Relaxed crystal structures

AlBN2 (P-4m2), relaxed in HSE06:
{"group": "P-4m2", "cell": {"a": 2.79, "c": 4.106}, "sites": [["Al", "1a", 0, 0, 0], ["B", "1c", 0.5, 0.5, 0.5], ["N", "2g", 0, 0.5, 0.2898]]}

BeAlON (R3m), relaxed in HSE06:
{"group": "R3m", "cell": {"a": 2.96, "c": 14.091}, "sites": [["Al", "3a", 0, 0, 0], ["O", "3a", 0, 0, 0.1302], ["Be", "3a", 0, 0, 0.5064], ["N", "3a", 0, 0, 0.6238]]}
